Relaxed structures from a DFT study of these cases:
- the reaction Al(Me2amd)* + F* + H(Me2amd)(g) → Al(Me2amd)2* + HF(g) (Me2amd = N,N'-dimethylacetamidinate) at a top Al atom (originally bonded to 3 O and 3 F) on fluorinated α-Al2O3(0001), with 15.3 F per nm²
- the reaction Al(Me2amd)2* + F* → Al vacancy + AlF(Me2amd)2(g) (Me2amd = N,N'-dimethylacetamidinate) at a top Al atom (originally bonded to 3 O and 3 F) on fluorinated α-Al2O3(0001), with 15.3 F per nm²
- the reaction Al* + 3 F* → Al vacancy + AlF3(g) at a top Al atom (originally bonded to 3 O and 3 F) on fluorinated α-Al2O3(0001), with 15.3 F per nm²
- the reaction Al* + 3 F* + 2 H(Me2amd)(g) → Al vacancy + AlF(Me2amd)2(g) + 2 HF(g) (Me2amd = N,N'-dimethylacetamidinate) at a top Al atom (originally bonded to 3 O and 3 F) on fluorinated α-Al2O3(0001), with 15.3 F per nm²
- a top Al atom (originally bonded to 3 O and 3 F) carrying 1 Me2amd (the surface has 1 F fewer; Me2amd = N,N'-dimethylacetamidinate) on fluorinated α-Al2O3(0001), with 15.3 F per nm²
- a top Al atom (originally bonded to 3 O and 3 F) carrying 2 Me2amd (the surface has 2 F fewer; Me2amd = N,N'-dimethylacetamidinate) on fluorinated α-Al2O3(0001), with 15.3 F per nm²

They can include metastable forms and reference structures, such as a clean host or a free molecule. Learned potentials proposed many of the starting structures, and made any amorphous part.

A slab (Al42C8F40H18N4O42), relaxed in r2SCAN+rVV10 with the first 28 atoms held:
154
Lattice="12.5758 0 0 -6.2879 10.891 0 0 0 25" pbc="T T F"
F 10.91 0.639 6
F 1.387 1.123 6.001
F 3.873 1.349 6.001
F 6.419 2.195 6.001
F 9.472 2.679 6
F -0.618 2.905 6
F 1.928 3.751 6
F 4.981 4.235 6
F 7.466 4.461 6
F -2.563 5.307 6
F 0.489 5.791 6
F 2.975 6.017 6
F 5.521 6.863 6
F -4.002 7.347 6
F -1.516 7.573 6
F 1.03 8.419 6.001
F 4.082 8.903 6
F 6.568 9.129 6
F -3.462 9.975 6
F -0.409 10.459 6
F 2.077 10.684 6
Al 5.391 1.038 6.824
Al 0.899 2.593 6.824
Al 8.984 4.149 6.824
Al 4.492 5.705 6.824
Al 0.001 7.261 6.824
Al -4.491 8.817 6.824
Al 3.594 10.373 6.824
Al 6.286 3.628 7.145
Al 1.8 5.184 7.146
Al -2.693 6.744 7.146
Al 0.897 9.856 7.147
Al 2.672 0.512 7.168
Al 10.8 2.057 7.16
Al 5.398 8.325 7.162
O 9.576 0.936 8.048
O 2.306 2.136 8.038
O 6.983 7.826 8.042
O 4.277 0.077 8.074
O 6.766 0.552 8.066
O -0.205 1.638 8.083
O 5.118 2.48 8.071
O 7.865 3.195 8.066
O 10.37 3.668 8.073
O 0.632 4.051 8.061
O 3.387 4.749 8.072
O 5.881 5.213 8.064
O 8.716 5.585 8.071
O -1.109 6.296 8.073
O 1.393 6.779 8.073
O 4.22 7.147 8.07
O -3.094 8.322 8.067
O -0.277 8.699 8.073
O 2.468 9.414 8.061
O 4.972 9.905 8.084
O -4.766 10.247 8.089
Al 8.064 1.556 8.86
Al 3.596 3.104 8.877
Al -0.885 4.659 8.863
Al 7.19 6.217 8.859
Al 2.701 7.792 8.859
Al -1.806 9.335 8.873
Al 0.012 0.011 9.138
Al 5.366 1.038 9.433
Al 0.927 2.576 9.401
Al 8.978 4.16 9.41
Al 4.491 5.683 9.406
Al 0.006 7.262 9.427
Al -4.502 8.82 9.413
Al 3.606 10.401 9.398
O 8.349 0.116 10.239
O 11.13 0.501 10.231
O 1.157 1.023 10.207
O 9.173 2.534 10.231
O -0.602 3.22 10.225
O 2.218 3.616 10.238
O 4.714 4.069 10.248
O 5.804 6.671 10.222
O 8.312 7.168 10.244
O 3.811 8.764 10.223
O 6.569 9.38 10.197
O -0.689 10.295 10.247
O 3.858 1.665 10.257
O 6.69 2.034 10.253
O 7.469 4.776 10.252
O -2.281 5.119 10.276
O 0.226 5.635 10.259
O 3.008 6.355 10.266
O -1.51 7.88 10.26
O 1.314 8.263 10.255
O -3.197 9.8 10.263
Al 10.76 2.032 10.978
Al 5.448 8.297 10.966
Al 0.89 9.862 11.147
Al 2.549 0.494 11.165
Al 6.29 3.63 11.159
Al 1.831 5.198 11.155
Al -2.682 6.729 11.162
Al 8.098 1.551 11.462
Al 3.59 3.081 11.461
Al -0.868 4.629 11.461
Al 7.192 6.239 11.461
Al 2.729 7.816 11.458
Al -1.815 9.351 11.461
F 7.082 0.408 12.336
F 9.659 1.237 12.276
F 2.549 1.96 12.341
F 5.111 2.807 12.326
F 7.615 3.013 12.324
F -1.723 3.315 12.327
F 0.652 4.377 12.315
F 3.127 4.559 12.323
F 6.174 5.085 12.324
F 8.689 5.924 12.335
F 1.754 6.643 12.342
F 4.293 7.716 12.305
F 6.68 7.748 12.268
F -2.787 8.16 12.337
F -0.295 9.051 12.327
F 2.205 9.266 12.318
F -2.312 10.804 12.309
F -1.402 6.056 12.353
F -4.775 10.547 12.451
Al -5.109 10.661 14.19
H 4.7 1.105 14.416
N 0.155 1.405 14.4
H 1.202 3.191 14.362
H 3.693 9.345 14.354
N 5.588 10.285 14.472
H -0.527 3.401 14.587
H -3.471 7.147 14.574
H 5.069 8.285 14.62
C 11.649 0.689 14.697
H 7.358 7.295 14.695
H 10.172 2.217 14.802
C 0.326 2.767 14.845
H -1.129 9.401 14.845
H 3.428 2.222 14.897
N -4.225 9.096 14.914
C 4.652 9.258 14.871
N 2.864 0.234 15.015
H 9.55 0.583 15.11
C 3.876 1.256 15.122
C -4.277 7.666 15.098
C -3.164 9.835 15.221
C 10.392 1.255 15.263
C -1.843 9.315 15.67
H 0.473 2.823 15.932
H -1.897 8.271 15.969
H 4.461 9.274 15.951
H 4.295 1.312 16.134
H -4.239 7.388 16.158
H 10.517 1.421 16.337
H -1.454 9.913 16.495

A slab (Al42C8F40H18N4O42), relaxed in r2SCAN+rVV10 with the first 28 atoms held:
154
Lattice="12.5758 0 0 -6.2879 10.891 0 0 0 25" pbc="T T F"
F 10.91 0.639 6
F 1.387 1.123 6.001
F 3.873 1.349 6.001
F 6.419 2.195 6.001
F 9.472 2.679 6
F -0.618 2.905 6
F 1.928 3.751 6
F 4.981 4.235 6
F 7.466 4.461 6
F -2.563 5.307 6
F 0.489 5.791 6
F 2.975 6.017 6
F 5.521 6.863 6
F -4.002 7.347 6
F -1.516 7.573 6
F 1.03 8.419 6.001
F 4.082 8.903 6
F 6.568 9.129 6
F -3.462 9.975 6
F -0.409 10.459 6
F 2.077 10.684 6
Al 5.391 1.038 6.824
Al 0.899 2.593 6.824
Al 8.984 4.149 6.824
Al 4.492 5.705 6.824
Al 0.001 7.261 6.824
Al -4.491 8.817 6.824
Al 3.594 10.373 6.824
Al 6.292 3.629 7.143
Al 1.795 5.186 7.147
Al -2.695 6.739 7.147
Al 0.9 9.857 7.146
Al 2.668 0.511 7.162
Al 10.799 2.058 7.168
Al 5.396 8.324 7.161
O 9.575 0.928 8.038
O 2.307 2.133 8.041
O 6.979 7.825 8.048
O 4.278 0.079 8.071
O 6.771 0.558 8.071
O -0.202 1.639 8.09
O 5.122 2.486 8.062
O 7.87 3.192 8.069
O 10.373 3.664 8.074
O 0.628 4.05 8.068
O 3.383 4.755 8.07
O 5.878 5.213 8.064
O 8.716 5.583 8.066
O -1.106 6.301 8.073
O 1.391 6.783 8.075
O 4.216 7.146 8.073
O -3.097 8.322 8.063
O -0.277 8.707 8.074
O 2.464 9.412 8.06
O 4.973 9.895 8.085
O -4.774 10.244 8.087
Al 8.092 1.563 8.873
Al 3.597 3.117 8.854
Al -0.893 4.659 8.875
Al 7.198 6.204 8.859
Al 2.697 7.795 8.864
Al -1.809 9.333 8.862
Al 12.562 0.005 9.141
Al 5.409 1.046 9.404
Al 0.901 2.582 9.415
Al 8.997 4.126 9.433
Al 4.483 5.695 9.407
Al -0.002 7.264 9.428
Al -4.521 8.814 9.4
Al 3.594 10.407 9.402
O 8.331 0.11 10.236
O 11.114 0.488 10.215
O 1.167 1 10.204
O 3.899 1.69 10.218
O 6.693 2.048 10.246
O 2.216 3.618 10.238
O 4.71 4.081 10.248
O -2.281 5.145 10.246
O 5.797 6.672 10.226
O 8.302 7.172 10.239
O 3.798 8.761 10.222
O 6.577 9.386 10.232
O -3.209 9.812 10.23
O 9.203 2.507 10.252
O -0.598 3.218 10.267
O 7.472 4.775 10.251
O 0.22 5.641 10.261
O 2.996 6.357 10.275
O -1.524 7.898 10.255
O 1.294 8.27 10.266
O -0.72 10.318 10.269
Al 2.668 0.576 10.975
Al 5.433 8.294 10.967
Al 10.876 1.955 11.178
Al 6.29 3.634 11.155
Al 1.802 5.204 11.163
Al -2.695 6.728 11.15
Al 0.87 9.876 11.157
Al 3.586 3.118 11.45
Al 8.108 1.568 11.451
Al -0.902 4.64 11.465
Al 7.187 6.235 11.462
Al 2.712 7.826 11.465
Al -1.848 9.345 11.461
F 7.056 0.431 12.322
F 9.59 1.217 12.327
F 2.542 1.929 12.253
F 5.088 2.804 12.321
F 7.59 3.019 12.327
F -1.915 3.478 12.304
F 0.618 4.386 12.336
F 3.106 4.566 12.332
F 6.16 5.083 12.319
F 8.683 5.924 12.333
F -1.4 6.107 12.324
F 4.28 7.749 12.321
F 6.667 7.74 12.273
F -2.837 8.164 12.317
F -0.343 9.092 12.347
F 2.174 9.272 12.329
F -2.542 10.75 12.318
F 1.743 6.648 12.352
F -0.484 1.475 12.502
H -4.839 9.147 13.859
Al -0.335 1.272 14.269
N 1.321 0.255 14.433
H 9.08 3.499 14.411
H 3.423 9.194 14.541
H 3.997 0.953 14.606
H 2.254 4.122 14.597
H 5.157 8.894 14.617
C -4.445 9.814 14.625
H -3.356 9.782 14.555
H 8.143 0.206 14.715
N 4.649 10.889 14.846
C 1.931 1.339 14.907
N 10.633 2.157 14.946
N 1.096 2.375 14.904
H -1.967 4.226 14.872
C 4.351 9.493 15.038
C 10.068 0.973 15.127
C 9.927 3.407 15.097
H 0.604 4.368 15.144
C 1.474 3.723 15.252
C 3.346 1.377 15.372
C 8.658 0.722 15.53
H 3.668 2.393 15.587
H -4.733 9.402 15.602
H 8.128 1.644 15.755
H 9.566 3.55 16.122
H 4.264 9.23 16.1
H 3.463 0.771 16.274
H 1.819 3.799 16.289
H 8.624 0.061 16.398

A slab (Al42C8F40H18N4O42), relaxed in r2SCAN+rVV10 with the first 28 atoms held:
154
Lattice="12.5758 0 0 -6.2879 10.891 0 0 0 25" pbc="T T F"
F 10.91 0.639 6
F 1.387 1.123 6.001
F 3.873 1.349 6.001
F 6.419 2.195 6.001
F 9.472 2.679 6
F -0.618 2.905 6
F 1.928 3.751 6
F 4.981 4.235 6
F 7.466 4.461 6
F -2.563 5.307 6
F 0.489 5.791 6
F 2.975 6.017 6
F 5.521 6.863 6
F -4.002 7.347 6
F -1.516 7.573 6
F 1.03 8.419 6.001
F 4.082 8.903 6
F 6.568 9.129 6
F -3.462 9.975 6
F -0.409 10.459 6
F 2.077 10.684 6
Al 5.391 1.038 6.824
Al 0.899 2.593 6.824
Al 8.984 4.149 6.824
Al 4.492 5.705 6.824
Al 0.001 7.261 6.824
Al -4.491 8.817 6.824
Al 3.594 10.373 6.824
Al 6.288 3.634 7.143
Al 1.8 5.188 7.148
Al -2.698 6.741 7.146
Al 0.9 9.852 7.147
Al 2.671 0.511 7.161
Al 10.801 2.055 7.162
Al 5.396 8.323 7.168
O 9.577 0.932 8.041
O 2.311 2.131 8.048
O 6.986 7.828 8.038
O 4.28 0.078 8.073
O 6.768 0.552 8.07
O -0.195 1.634 8.087
O 5.123 2.484 8.064
O 7.864 3.192 8.062
O 10.37 3.665 8.07
O 0.631 4.047 8.063
O 3.384 4.756 8.066
O 5.878 5.219 8.068
O 8.709 5.584 8.071
O -1.113 6.297 8.074
O 1.386 6.783 8.073
O 4.217 7.151 8.074
O -3.094 8.319 8.061
O -0.28 8.704 8.075
O 2.468 9.41 8.067
O 4.971 9.897 8.09
O -4.766 10.25 8.085
Al 8.08 1.556 8.855
Al 3.605 3.131 8.859
Al -0.889 4.657 8.862
Al 7.178 6.226 8.872
Al 2.701 7.789 8.875
Al -1.81 9.329 8.864
Al 6.291 10.876 9.141
Al 5.403 1.035 9.407
Al 0.917 2.569 9.4
Al 8.967 4.16 9.404
Al 4.505 5.728 9.433
Al 0 7.256 9.428
Al -4.521 8.8 9.402
Al 3.603 10.38 9.415
O 8.336 0.11 10.238
O 11.127 0.51 10.204
O 1.161 1.003 10.232
O 3.9 1.684 10.226
O 6.688 2.038 10.248
O 9.164 2.531 10.218
O -0.604 3.205 10.23
O 2.216 3.604 10.239
O 7.456 4.772 10.246
O 2.974 6.343 10.246
O 8.317 7.16 10.235
O 6.598 9.381 10.215
O -3.197 9.799 10.222
O 4.706 4.083 10.251
O -2.286 5.108 10.269
O 0.211 5.622 10.255
O 5.805 6.717 10.252
O -1.52 7.876 10.265
O 1.294 8.261 10.261
O 3.801 8.764 10.267
O -0.714 10.307 10.276
Al 2.678 0.559 10.968
Al 10.745 2.022 10.975
Al 6.285 3.631 11.156
Al 1.81 5.193 11.15
Al -2.698 6.706 11.156
Al 5.446 8.441 11.178
Al 0.882 9.849 11.163
Al 7.166 6.237 11.449
Al 8.084 1.546 11.451
Al 3.584 3.106 11.462
Al -0.88 4.617 11.461
Al 2.721 7.789 11.464
Al -1.844 9.327 11.466
F 7.07 0.406 12.333
F 9.635 1.236 12.254
F 2.54 1.904 12.273
F 5.095 2.794 12.319
F 7.605 3.005 12.322
F -1.75 3.313 12.319
F 0.638 4.352 12.317
F 3.105 4.558 12.332
F 6.168 5.064 12.327
F 8.676 5.895 12.321
F -1.413 6.048 12.346
F 1.7 6.625 12.324
F 4.234 7.495 12.304
F 6.729 7.696 12.326
F -2.828 8.138 12.329
F 2.182 9.232 12.336
F -2.561 10.722 12.321
F -0.339 9.076 12.352
F 5.255 9.733 12.504
H 0.766 2.123 13.852
Al 5.348 9.953 14.273
N 11.688 1.004 14.445
H 5 6.102 14.389
H -3.398 9.256 14.511
H 1.594 10.638 14.543
H 2.282 0.013 14.647
C -0.001 2.129 14.625
H 9.634 2.912 14.574
H -0.524 3.084 14.556
H 8.315 6.929 14.713
C 10.446 0.987 14.924
H 3.606 7.055 14.864
N 5.385 8.113 14.941
N 7.101 9.458 14.858
N 3.68 10.635 14.915
C -4.113 9.893 15.04
C 4.657 6.875 15.084
C 6.692 8.216 15.129
H 2.253 9.189 15.286
C 2.329 10.276 15.268
C 9.703 2.191 15.391
C 7.612 7.116 15.529
H 0.51 2.091 15.597
H 8.698 1.938 15.72
H 7.076 6.197 15.749
H 4.719 6.481 16.105
H -3.826 9.919 16.099
H 10.237 2.676 16.21
H 2.05 10.644 16.261
H 8.203 7.41 16.4

A molecule (AlC8FH18N4), relaxed in r2SCAN+rVV10:
32
AlC8FH18N4
Al 0.165 0.415 0.844
F 0.454 1.141 2.327
N 1.176 -1.13 0.328
C 2.327 -1.574 -0.406
C 0.3 -1.966 0.898
C 0.482 -3.447 0.919
N -0.706 -1.295 1.423
C -1.742 -1.9 2.218
H 2.852 -0.701 -0.794
H 3.035 -2.136 0.216
H 2.065 -2.207 -1.264
H 0.577 -3.826 -0.101
H -0.349 -3.951 1.407
H 1.407 -3.702 1.44
H -1.347 -2.463 3.072
H -2.377 -1.112 2.62
H -2.382 -2.575 1.637
N -1.175 1.133 -0.322
C -2.55 1.023 -0.721
C -0.303 1.96 -0.91
C -0.689 2.925 -1.982
N 0.904 1.795 -0.407
C 2.032 2.623 -0.742
H -3.025 0.244 -0.125
H -2.665 0.745 -1.777
H -3.113 1.951 -0.56
H 0.159 3.513 -2.324
H -1.465 3.6 -1.615
H -1.113 2.387 -2.832
H 2.348 2.504 -1.786
H 1.843 3.688 -0.568
H 2.873 2.339 -0.111
